Relaxed surfaces of K3BiTe3 (P213)

Miller indices refer to the conventional cell with roughly a = 10.4 Å. A slab's termination, or an adsorbate's site, needn't be the most stable one. Unless it was free, the lattice is the bulk crystal's, which may come from another functional.

A (111) slab (12 Bi, 36 K and 36 Te atoms), relaxed in r2SCAN+rVV10 with the first 35 atoms held:
84
Lattice="14.1404 0 0 7.0702 12.2459 0 0 0 32.7053" pbc="T T F"
Te 6.206 1.328 12.958
Te 9.888 4.71 12.958
Te 5.117 6.208 12.958
K 13.155 3.513 13.38
K 18.661 9.636 13.38
K 10.605 11.343 13.38
K 14.14 8.164 13.553
Te 11.522 0.683 14.649
Te 1.9 1.926 14.649
Te 7.788 9.637 14.649
K 16.496 5.442 14.744
K 10.605 7.485 14.744
K 15.32 11.565 14.744
K 7.07 4.082 14.989
Te 13.223 5.807 16.061
Te 16.64 8.548 16.061
Te 12.558 10.137 16.061
Bi 4.171 1.674 16.409
Bi 10.605 2.775 16.409
Bi 6.434 7.797 16.409
K 0 0 16.67
Te 8.106 1.596 17.233
Te 4.4 4.428 17.233
Te 8.705 6.222 17.233
Bi 14.14 8.164 17.447
K 15.131 3.51 17.707
K 9.614 9.633 17.707
K 17.675 11.349 17.707
Te 2.817 0.628 18.731
Te 12.188 2.126 18.731
Te 6.206 9.492 18.731
K 11.591 5.554 19.153
K 17.675 7.261 19.153
K 13.155 11.677 19.153
K 7.07 4.082 19.326
K 0 0 7.505
Te 7.453 1.112 8.594
Te 4.307 5.235 8.594
Te 9.451 5.899 8.594
K 15.468 3.6 8.779
K 9.524 9.296 8.779
K 17.429 11.595 8.779
K 14.14 8.164 9.35
Te 2.507 0.412 9.805
Te 12.53 1.965 9.805
Te 6.174 9.869 9.805
K 7.07 4.082 10.369
Bi 11.353 5.715 10.673
Bi 17.654 6.975 10.673
Bi 13.413 11.802 10.673
Bi 0 0 11.231
Te 15.127 5.634 11.418
Te 11.456 8.574 11.418
Te 15.837 10.283 11.418
K 9.597 1.51 11.758
K 3.579 3.18 11.758
K 8.035 7.557 11.758
Te 14.899 5.577 20.541
Te 11.521 8.8 20.541
Te 16.001 10.114 20.541
K 9.491 1.363 20.654
K 3.504 3.345 20.654
K 8.215 7.539 20.654
K 0 0 20.927
Te 6.212 1.651 22.085
Te 9.605 4.555 22.085
Te 5.393 6.041 22.085
Bi 13.525 3.742 22.339
Bi 18.277 9.842 22.339
Bi 10.619 10.907 22.339
K 14.14 8.164 22.678
Te 11.505 0.314 23.205
Te 1.589 2.125 23.205
Te 8.116 9.807 23.205
Bi 7.07 4.082 23.312
K 16.555 5.487 23.827
K 10.615 7.411 23.827
K 15.251 11.594 23.827
Te 13.267 5.384 24.717
Te 16.984 8.797 24.717
Te 12.17 10.31 24.717
K 4.176 1.252 25.015
K 10.968 2.99 25.015
K 6.066 8.004 25.015
